Relaxed point defects in Nb5Si3 (P63/mcm)

Each is one defect in a periodic cell, named by the atoms that it adds and removes. Nearby atoms may have rearranged, and its site needn't be the most stable one. Unless it was free, the lattice is the bulk crystal's, which may come from another functional.

Pt in place of one Si atom (Nb60PtSi35), relaxed in r2SCAN:
96
Lattice="0 0 10.4991 11.3351 6.5444 0 -11.3351 6.5444 0" pbc="T T T"
Nb 7.56 4.391 0.006
Nb 7.56 8.7 0.007
Nb -0.888 1.631 1.306
Si 1.518 2.59 1.292
Si -2.257 3.944 1.294
Si 5.28 3.991 1.304
Nb -4.675 4.841 1.295
Nb 2.86 4.939 1.277
Nb -9.476 6.546 1.324
Pt -6.726 6.546 1.345
Nb -1.867 6.546 1.344
Si 0.826 6.546 1.333
Si 8.415 6.546 1.345
Nb 2.86 8.154 1.282
Nb -4.675 8.251 1.297
Si -2.257 9.148 1.294
Si 5.28 9.101 1.306
Si 1.517 10.502 1.292
Nb -0.888 11.462 1.305
Nb 5.716 6.546 1.369
Nb -3.748 2.18 2.63
Nb 3.8 2.242 2.631
Nb 0.024 4.356 2.619
Nb 0.025 8.736 2.62
Nb 3.8 10.85 2.631
Nb -3.749 10.912 2.63
Nb 0.986 1.655 3.913
Si -1.46 2.564 3.946
Si -5.245 3.971 3.937
Si 2.309 3.988 3.946
Nb -2.806 4.894 3.882
Nb 4.75 4.912 3.891
Si -8.304 6.546 3.885
Si -0.766 6.546 3.893
Si 6.794 6.546 3.928
Nb -2.806 8.198 3.882
Nb 4.75 8.181 3.894
Si -5.246 9.121 3.937
Si 2.309 9.104 3.948
Si -1.46 10.528 3.945
Nb 0.986 11.437 3.914
Nb -5.552 6.546 4.05
Nb 1.957 6.546 4.104
Nb 9.506 6.546 4.058
Nb -0.005 4.368 5.244
Nb -0.006 8.724 5.245
Nb 3.786 2.192 5.251
Nb 7.558 4.369 5.255
Nb 7.557 8.723 5.255
Nb 3.787 10.899 5.252
Nb -9.483 6.546 6.439
Nb -2.042 6.546 6.361
Nb 5.583 6.546 6.432
Nb -0.955 1.629 6.618
Si 1.479 2.579 6.551
Si -2.306 3.962 6.562
Si 5.246 3.983 6.57
Nb -4.736 4.896 6.617
Nb 2.803 4.916 6.606
Si -6.77 6.546 6.588
Si 0.736 6.546 6.583
Si 8.324 6.546 6.587
Nb -4.736 8.195 6.617
Nb 2.803 8.175 6.608
Si -2.306 9.129 6.562
Si 5.246 9.108 6.572
Si 1.479 10.512 6.551
Nb -0.955 11.462 6.618
Nb 3.76 2.195 7.875
Nb -0.028 4.357 7.877
Nb 7.541 4.368 7.883
Nb -0.028 8.735 7.877
Nb 7.541 8.723 7.883
Nb 3.76 10.896 7.876
Nb 1.838 6.546 9.111
Nb 0.93 1.658 9.171
Si -1.498 2.578 9.217
Si -5.283 3.959 9.205
Si 2.271 3.978 9.194
Nb -2.868 4.896 9.212
Nb 4.694 4.91 9.22
Si -8.389 6.546 9.175
Nb -5.671 6.545 9.18
Si -0.855 6.546 9.17
Si 6.711 6.546 9.163
Nb 9.407 6.546 9.18
Nb -2.868 8.195 9.213
Nb 4.693 8.18 9.225
Si -5.282 9.132 9.205
Si 2.271 9.114 9.196
Si -1.498 10.514 9.217
Nb 0.929 11.433 9.168
Nb 3.78 2.226 10.492
Nb -0.001 4.387 10.497
Nb -0.001 8.705 10.497
Nb 3.78 10.865 10.493

Mg in place of one Nb atom (MgNb59Si36), relaxed in r2SCAN:
96
Lattice="0 0 10.4991 11.3351 6.5444 0 -11.3351 6.5444 0" pbc="T T T"
Nb -3.781 2.195 0.005
Nb -0.011 4.365 0.002
Nb -0.01 8.727 0.001
Nb -3.782 10.897 0.005
Nb -1.026 1.679 1.314
Si 1.459 2.57 1.313
Si -2.318 4.001 1.314
Si 5.235 3.982 1.314
Nb -4.747 4.889 1.31
Nb 2.78 4.889 1.312
Mg -9.603 6.546 1.313
Si -6.753 6.546 1.313
Nb -1.932 6.546 1.325
Si 0.771 6.546 1.311
Nb 5.636 6.546 1.319
Si 8.306 6.546 1.314
Nb -4.747 8.204 1.31
Nb 2.78 8.203 1.311
Si -2.317 9.091 1.312
Si 5.235 9.111 1.312
Si 1.458 10.522 1.314
Nb -1.026 11.414 1.313
Nb -3.781 2.196 2.623
Nb 3.762 2.187 2.631
Nb -0.01 4.366 2.625
Nb -0.01 8.727 2.624
Nb -3.781 10.897 2.623
Nb 3.763 10.905 2.631
Nb -5.662 6.546 3.822
Nb 1.927 6.546 3.843
Nb 9.524 6.546 3.81
Si -1.487 2.59 3.946
Si -5.266 3.967 3.937
Si -0.798 6.546 3.922
Si 6.772 6.546 3.926
Si -5.266 9.125 3.935
Si -1.487 10.503 3.947
Nb 0.932 1.623 4
Si 2.296 3.97 3.959
Nb -2.838 4.919 4.002
Nb 4.726 4.918 3.981
Si -8.361 6.546 4.02
Nb -2.837 8.176 3.995
Nb 4.727 8.176 3.977
Si 2.295 9.122 3.957
Nb 0.932 11.472 4.005
Nb -3.762 2.173 5.253
Nb -7.534 4.364 5.258
Nb 0.016 4.377 5.251
Nb 7.573 4.375 5.252
Nb -7.534 8.728 5.258
Nb 0.017 8.715 5.251
Nb -0.892 1.659 6.561
Si 1.523 2.596 6.563
Si -2.269 3.966 6.564
Si 5.293 3.971 6.564
Nb -4.689 4.902 6.57
Nb 2.868 4.906 6.565
Nb -9.402 6.546 6.562
Si -6.703 6.546 6.56
Nb -1.828 6.545 6.557
Si 0.853 6.546 6.562
Nb 5.738 6.545 6.563
Si 8.43 6.545 6.564
Nb -4.689 8.188 6.563
Nb 2.868 8.185 6.56
Si -2.269 9.124 6.562
Si 5.292 9.12 6.563
Si 1.523 10.495 6.564
Nb -0.893 11.431 6.566
Nb -3.762 2.172 7.874
Nb -7.534 4.364 7.867
Nb 0.015 4.379 7.875
Nb 7.573 4.374 7.874
Nb -7.535 8.727 7.867
Nb 0.014 8.712 7.875
Nb 0.931 1.622 9.124
Nb -2.842 4.916 9.128
Nb 4.725 4.917 9.149
Si -8.364 6.546 9.106
Nb -2.843 8.174 9.126
Nb 4.724 8.173 9.147
Nb 0.93 11.469 9.124
Si -1.488 2.589 9.178
Si -5.269 3.965 9.191
Si 2.294 3.97 9.167
Si -0.805 6.545 9.208
Si 6.77 6.545 9.202
Si -5.268 9.126 9.189
Si 2.294 9.121 9.165
Si -1.488 10.501 9.18
Nb -5.666 6.545 9.301
Nb 1.918 6.546 9.275
Nb 9.524 6.545 9.316
Nb 3.761 2.187 10.494
Nb 3.76 10.905 10.494

Mg in place of one Si atom (MgNb60Si35), relaxed in r2SCAN:
96
Lattice="0 0 10.4991 11.3351 6.5444 0 -11.3351 6.5444 0" pbc="T T T"
Nb -3.793 2.196 0.005
Nb -0.026 8.701 0.003
Nb -3.79 10.896 0.003
Nb -4.593 4.966 1.108
Nb 2.882 5.031 1.164
Si 1.475 10.522 1.25
Nb -0.913 1.642 1.284
Si 1.511 2.633 1.3
Si -2.244 3.959 1.301
Si 5.268 4.017 1.308
Si 0.807 6.562 1.339
Si 8.36 6.554 1.287
Nb 2.838 8.192 1.343
Nb -4.67 8.259 1.301
Si -2.262 9.135 1.348
Nb -0.95 11.458 1.261
Nb -1.876 6.546 1.379
Nb -9.735 6.573 1.445
Mg -6.826 6.555 1.365
Nb 5.681 6.574 1.404
Si 5.297 9.157 1.384
Nb -3.724 2.18 2.635
Nb 3.771 2.29 2.635
Nb 0.026 4.366 2.62
Nb 7.577 4.385 2.627
Nb 0.036 8.744 2.629
Nb 3.719 10.832 2.653
Nb 9.579 6.54 3.782
Si -5.241 3.986 3.852
Si 2.318 4.017 3.941
Nb -2.789 4.885 3.915
Nb 4.764 4.942 3.937
Si -0.779 6.546 3.902
Si -8.276 6.553 3.869
Nb -2.82 8.185 3.887
Nb 4.771 8.184 3.935
Si -5.253 9.141 3.919
Si -1.46 10.513 3.934
Nb 1.003 1.675 3.96
Si -1.445 2.561 3.974
Nb 1.894 6.553 4.007
Si 6.823 6.551 3.964
Si 2.307 9.092 4.02
Nb 0.988 11.436 3.988
Nb -5.467 6.565 4.148
Nb 0.007 4.366 5.24
Nb -3.776 2.185 5.255
Nb -7.506 4.349 5.262
Nb -7.535 8.733 5.252
Nb -0.029 8.705 5.25
Nb -3.752 10.896 5.253
Nb -9.453 6.54 6.426
Nb -2.057 6.512 6.383
Si 5.264 3.979 6.545
Nb 5.7 6.53 6.524
Si 8.403 6.528 6.521
Si 1.501 10.479 6.516
Si 1.507 2.589 6.558
Si -2.283 3.919 6.555
Nb -4.729 4.864 6.604
Nb 2.824 4.928 6.555
Si -6.771 6.534 6.589
Si 0.743 6.535 6.564
Nb 2.816 8.131 6.64
Nb -4.756 8.193 6.596
Si -2.322 9.092 6.599
Si 5.253 9.081 6.624
Nb -0.932 11.405 6.594
Nb -0.873 1.566 6.689
Nb 3.762 2.183 7.87
Nb -0.022 4.351 7.869
Nb 7.55 4.374 7.874
Nb -0.024 8.721 7.876
Nb 7.574 8.675 7.875
Nb 3.735 10.901 7.881
Nb 0.878 11.49 9.038
Si -5.299 3.926 9.13
Si 2.277 3.997 9.139
Nb 4.709 4.931 9.106
Nb -5.663 6.533 9.095
Nb 1.831 6.56 9.131
Nb 0.945 1.677 9.193
Si -1.488 2.571 9.219
Nb -2.861 4.87 9.16
Si -0.856 6.535 9.154
Si 6.746 6.538 9.204
Si -5.296 9.127 9.189
Si 2.25 9.131 9.215
Si -1.523 10.473 9.186
Nb 9.442 6.525 9.254
Si -8.372 6.55 9.317
Nb -2.924 8.101 9.339
Nb 4.66 8.099 9.361
Nb 3.761 2.275 10.482
Nb 0.01 4.402 10.49
Nb 3.78 10.847 10.496

Co in place of one Nb atom (CoNb59Si36, net moment 1.3 μB), relaxed in r2SCAN:
96
Lattice="0 0 10.4991 11.3351 6.5444 0 -11.3351 6.5444 0" pbc="T T T"
Nb -3.776 2.183 0
Nb 3.776 2.183 0
Co 0 4.363 0
Nb 7.557 4.363 0.018
Nb 0 8.723 0
Si 1.469 2.629 1.233
Si -2.236 3.958 1.233
Si 0.767 6.502 1.233
Nb -0.93 1.622 1.317
Si 5.261 3.958 1.333
Nb -4.697 4.889 1.302
Nb 2.839 4.928 1.317
Si -6.731 6.54 1.3
Nb -1.909 6.539 1.317
Nb -9.442 6.576 1.302
Si 8.353 6.553 1.333
Nb 2.804 8.168 1.302
Si -2.28 9.122 1.333
Si 5.251 9.104 1.3
Si 1.48 10.533 1.3
Nb 5.637 6.529 1.36
Nb -4.695 8.161 1.36
Nb -0.942 11.487 1.36
Nb -3.772 2.196 2.624
Nb 3.762 2.179 2.624
Nb -7.557 4.363 2.606
Nb 0 4.363 2.584
Nb 7.557 4.363 2.641
Nb 0.01 8.713 2.624
Nb 0.954 1.647 3.845
Nb -2.829 4.895 3.845
Nb 1.875 6.547 3.845
Si -5.262 3.976 3.922
Si -8.369 6.543 3.922
Nb -5.687 6.548 3.946
Si 6.759 6.55 3.94
Nb 4.735 8.195 3.946
Si -5.274 9.123 3.94
Si 2.296 9.113 3.922
Si -1.486 10.504 3.94
Nb 0.951 11.434 3.946
Si -1.472 2.567 3.963
Si 2.291 3.986 3.963
Nb 4.726 4.917 3.969
Si -0.819 6.536 3.963
Nb 9.451 6.537 3.969
Nb -2.843 8.179 3.969
Nb -3.776 2.183 5.25
Nb 3.776 2.183 5.25
Nb -7.557 4.363 5.232
Nb 0 4.363 5.25
Nb 0 8.723 5.25
Nb 7.557 4.363 5.267
Si 1.472 2.567 6.536
Si -2.291 3.986 6.536
Nb -4.726 4.917 6.531
Nb -9.451 6.537 6.531
Si 0.819 6.536 6.536
Nb 2.843 8.179 6.531
Si 5.262 3.976 6.577
Si -6.759 6.55 6.559
Nb 5.687 6.548 6.553
Si 8.369 6.543 6.577
Nb -4.735 8.195 6.553
Si -2.296 9.113 6.577
Si 5.274 9.123 6.559
Si 1.486 10.504 6.559
Nb -0.951 11.434 6.553
Nb -0.954 1.647 6.654
Nb 2.829 4.895 6.654
Nb -1.875 6.547 6.654
Nb -3.762 2.179 7.876
Nb 3.772 2.196 7.876
Nb -7.557 4.363 7.858
Nb 0 4.363 7.915
Nb 7.557 4.363 7.893
Nb -0.01 8.713 7.876
Nb -5.637 6.529 9.139
Nb 4.695 8.161 9.139
Nb 0.942 11.487 9.139
Nb 0.93 1.622 9.182
Si -5.261 3.958 9.166
Nb -2.839 4.928 9.182
Nb 4.697 4.889 9.197
Nb 1.909 6.539 9.182
Si 6.731 6.54 9.199
Si -8.353 6.553 9.166
Nb 9.442 6.576 9.197
Nb -2.804 8.168 9.197
Si -5.251 9.104 9.199
Si 2.28 9.122 9.166
Si -1.48 10.533 9.199
Si -1.469 2.629 9.266
Si 2.236 3.958 9.266
Si -0.767 6.502 9.266
Nb -7.557 4.363 10.481

Co in place of one Si atom (CoNb60Si35, net moment 0.4 μB), relaxed in r2SCAN:
96
Lattice="0 0 10.4991 11.3351 6.5444 0 -11.3351 6.5444 0" pbc="T T T"
Nb -7.548 4.365 0.009
Nb -0.002 4.387 -0.001
Nb 7.556 4.389 0.007
Nb -7.547 8.728 0.006
Nb -0.004 8.707 -0.001
Nb 7.554 8.702 0.009
Nb -0.907 1.658 1.309
Si 1.52 2.585 1.296
Si -2.301 3.981 1.28
Si 5.286 3.973 1.3
Nb -4.753 4.927 1.309
Nb 2.873 4.93 1.257
Nb -9.413 6.549 1.322
Co -6.761 6.547 1.343
Nb -1.845 6.547 1.347
Si 0.844 6.548 1.333
Nb -4.752 8.167 1.313
Nb 2.865 8.177 1.282
Si -2.301 9.113 1.283
Si 5.286 9.122 1.308
Si 1.516 10.515 1.292
Nb -0.909 11.438 1.304
Nb 5.703 6.547 1.375
Si 8.41 6.547 1.354
Nb -3.747 2.195 2.631
Nb -7.516 4.357 2.617
Nb 0.018 4.354 2.612
Nb -7.513 8.738 2.615
Nb 0.019 8.74 2.611
Nb -3.749 10.898 2.629
Nb 0.982 1.642 3.914
Si -5.243 3.981 3.945
Si 2.317 3.971 3.918
Nb -2.802 4.905 3.9
Nb 4.757 4.905 3.888
Si -8.297 6.547 3.854
Si -0.744 6.546 3.891
Si 6.799 6.546 3.913
Nb -2.804 8.185 3.897
Nb 4.753 8.189 3.885
Si -5.243 9.111 3.946
Si 2.315 9.126 3.926
Si -1.462 10.522 3.948
Nb 0.979 11.455 3.916
Si -1.462 2.569 3.954
Nb -5.57 6.546 4.025
Nb 2.01 6.548 4.117
Nb 9.515 6.545 4.066
Nb 0.013 4.366 5.24
Nb -7.549 8.724 5.249
Nb 0.01 8.724 5.24
Nb -7.546 4.367 5.25
Nb 7.556 4.371 5.255
Nb 7.553 8.719 5.258
Nb -9.471 6.545 6.417
Nb -1.998 6.544 6.367
Nb 5.552 6.543 6.406
Si -2.294 3.957 6.546
Si -2.296 9.13 6.548
Nb -0.954 1.624 6.632
Si 1.481 2.571 6.557
Si 5.247 3.97 6.569
Nb -4.722 4.896 6.634
Nb 2.806 4.902 6.607
Si -6.752 6.544 6.595
Si 0.753 6.545 6.585
Si 8.317 6.544 6.596
Nb -4.721 8.189 6.634
Nb 2.804 8.186 6.609
Si 5.244 9.115 6.577
Si 1.481 10.518 6.552
Nb -0.957 11.46 6.623
Nb 3.764 2.181 7.879
Nb -0.025 4.356 7.875
Nb 7.537 4.359 7.884
Nb -0.025 8.735 7.875
Nb 7.538 8.729 7.886
Nb 3.761 10.908 7.881
Nb 1.855 6.547 9.105
Nb 0.92 1.643 9.174
Si -1.504 2.584 9.221
Si -5.288 3.963 9.217
Si 2.271 3.96 9.201
Nb -2.876 4.906 9.158
Nb 4.692 4.898 9.217
Si -8.385 6.546 9.212
Nb -5.688 6.543 9.239
Si -0.848 6.546 9.167
Si 6.705 6.545 9.165
Nb 9.402 6.546 9.188
Nb -2.873 8.185 9.164
Nb 4.684 8.179 9.247
Si -5.284 9.122 9.219
Si 2.27 9.132 9.207
Si -1.505 10.509 9.217
Nb 0.917 11.452 9.155

V in place of one Nb atom (Nb59Si36V), relaxed in r2SCAN:
96
Lattice="0 0 10.4991 11.3351 6.5444 0 -11.3351 6.5444 0" pbc="T T T"
V 0 4.363 0
Nb -7.553 8.723 0
Nb 0 8.731 0
Nb 7.553 8.723 0
Nb 7.557 4.363 0.059
Si 1.47 2.61 1.219
Si -2.253 3.966 1.219
Nb -4.699 4.927 1.225
Si 0.783 6.513 1.219
Nb -9.475 6.555 1.225
Nb 2.839 8.15 1.225
Si -6.761 6.545 1.284
Si 5.27 9.127 1.284
Si 1.491 10.506 1.284
Nb -0.928 1.646 1.352
Si 5.254 3.987 1.371
Nb 2.817 4.917 1.352
Nb -1.888 6.525 1.352
Si 8.383 6.545 1.371
Nb 5.685 6.557 1.366
Nb -4.742 8.19 1.366
Si -2.301 9.101 1.371
Nb -0.943 11.431 1.366
Nb -3.753 2.196 2.621
Nb 3.753 2.196 2.621
Nb -7.557 4.363 2.567
Nb 0 4.363 2.574
Nb 0 8.696 2.621
Nb 7.557 4.363 2.68
Nb 0.946 1.648 3.866
Si -5.259 3.98 3.876
Nb -2.824 4.901 3.866
Si -8.374 6.544 3.876
Nb 1.878 6.54 3.866
Nb -5.684 6.557 3.89
Nb 4.742 8.188 3.89
Si 2.298 9.109 3.876
Nb 0.942 11.432 3.89
Si -1.472 2.577 3.96
Si 2.282 3.981 3.96
Si -0.811 6.53 3.96
Si 6.776 6.552 3.963
Si -5.284 9.137 3.963
Si -1.492 10.489 3.963
Nb 4.704 4.955 4.061
Nb 9.496 6.538 4.061
Nb -2.865 8.14 4.061
Nb -3.769 2.187 5.25
Nb 3.769 2.187 5.25
Nb -7.557 4.363 5.191
Nb 0 4.363 5.25
Nb 0 8.715 5.25
Nb 7.557 4.363 5.308
Nb -4.704 4.955 6.438
Nb -9.496 6.538 6.438
Nb 2.865 8.14 6.438
Si 1.472 2.577 6.539
Si -2.282 3.981 6.539
Si 0.811 6.53 6.539
Si -6.776 6.552 6.536
Si 5.284 9.137 6.536
Si 1.492 10.489 6.536
Nb -0.946 1.648 6.633
Si 5.259 3.98 6.623
Nb 2.824 4.901 6.633
Nb -1.878 6.54 6.633
Si 8.374 6.544 6.623
Nb 5.684 6.557 6.609
Nb -4.742 8.188 6.609
Si -2.298 9.109 6.623
Nb -0.942 11.432 6.609
Nb -7.557 4.363 7.819
Nb -3.753 2.196 7.878
Nb 3.753 2.196 7.878
Nb 0 4.363 7.925
Nb 7.557 4.363 7.932
Nb 0 8.696 7.878
Nb 0.928 1.646 9.147
Si -5.254 3.987 9.128
Nb -2.817 4.917 9.147
Si -8.383 6.545 9.128
Nb 1.888 6.525 9.147
Nb -5.685 6.557 9.133
Nb 4.742 8.19 9.133
Si 2.301 9.101 9.128
Nb 0.943 11.431 9.133
Si 6.761 6.545 9.215
Si -5.27 9.127 9.215
Si -1.491 10.506 9.215
Si -1.47 2.61 9.28
Si 2.253 3.966 9.28
Nb 4.699 4.927 9.274
Si -0.783 6.513 9.28
Nb 9.475 6.555 9.274
Nb -2.839 8.15 9.274
Nb -7.557 4.363 10.44

V in place of one Si atom (Nb60Si35V), relaxed in r2SCAN:
96
Lattice="0 0 10.4991 11.3351 6.5444 0 -11.3351 6.5444 0" pbc="T T T"
Nb 3.815 2.24 0.006
Nb 0.003 8.725 0.007
Nb 3.778 10.841 -0.001
Nb -4.698 5.04 1.137
Nb 2.874 5.08 1.148
Si 1.509 2.63 1.283
Si -2.307 4.014 1.329
Si 5.261 4.041 1.332
Nb -9.571 6.577 1.31
Si 0.773 6.567 1.304
Nb 5.703 6.594 1.332
Si 8.378 6.561 1.28
Nb -4.743 8.233 1.341
Si -2.297 9.139 1.325
Si 5.294 9.162 1.331
Si 1.481 10.531 1.323
Nb -0.95 11.457 1.286
Nb -0.93 1.675 1.357
V -6.897 6.559 1.385
Nb -1.881 6.577 1.362
Nb 2.828 8.166 1.396
Nb -3.76 2.211 2.621
Nb 3.756 2.267 2.625
Nb 0.013 4.393 2.62
Nb 7.562 4.4 2.621
Nb -0.005 8.747 2.631
Nb 3.769 10.904 2.631
Si -8.351 6.572 3.791
Nb 9.486 6.567 3.837
Nb 0.957 1.703 3.929
Si -1.49 2.619 3.92
Si -5.26 4.011 3.932
Si 2.306 4.032 3.947
Nb -5.684 6.604 3.943
Nb 1.866 6.593 3.917
Si 6.791 6.571 3.942
Nb -2.862 8.187 3.869
Nb 4.735 8.2 3.866
Si -5.293 9.183 3.915
Si 2.268 9.168 3.94
Si -1.492 10.521 3.937
Nb -2.853 4.972 4.044
Si -0.809 6.562 3.953
Nb 4.699 5.051 4.118
Nb 0.892 11.536 4.122
Nb -3.779 2.185 5.244
Nb 3.772 2.189 5.246
Nb 0.012 4.366 5.245
Nb -7.556 4.368 5.253
Nb -0.014 8.722 5.259
Nb -3.768 10.903 5.253
Nb -0.873 1.556 6.413
Nb -4.706 8.124 6.423
Nb 2.871 8.074 6.408
Si -6.754 6.526 6.545
Si 8.403 6.523 6.549
Si 1.505 2.57 6.562
Si -2.267 3.91 6.559
Si 5.285 3.925 6.586
Nb -4.717 4.866 6.635
Nb 2.845 4.899 6.637
Nb -1.89 6.495 6.58
Si 0.801 6.525 6.55
Nb 5.713 6.506 6.569
Si -2.302 9.074 6.576
Si 5.261 9.085 6.577
Si 1.513 10.453 6.591
Nb -0.932 11.396 6.587
Nb -9.458 6.521 6.709
Nb 0.003 4.345 7.871
Nb -7.556 8.686 7.881
Nb -0.008 8.682 7.884
Nb 7.578 8.681 7.864
Nb -3.754 10.882 7.875
Nb 3.778 10.892 7.882
Nb -2.828 4.865 9.114
Nb 4.747 4.891 9.116
Nb -5.648 6.503 9.119
Nb 0.965 11.412 9.134
Nb 0.976 1.627 9.178
Si -1.457 2.535 9.161
Si -5.28 3.91 9.168
Si 2.291 3.95 9.171
Si -0.816 6.523 9.204
Nb 1.86 6.506 9.168
Si 6.79 6.523 9.197
Nb 9.489 6.505 9.219
Si -5.259 9.089 9.155
Si 2.296 9.069 9.158
Si -1.489 10.465 9.195
Nb -2.889 8.075 9.333
Nb 4.697 8.064 9.348
Si -8.316 6.531 9.376
Nb -3.752 2.187 10.492
Nb -0.011 4.364 10.492
Nb -3.783 10.896 10.497
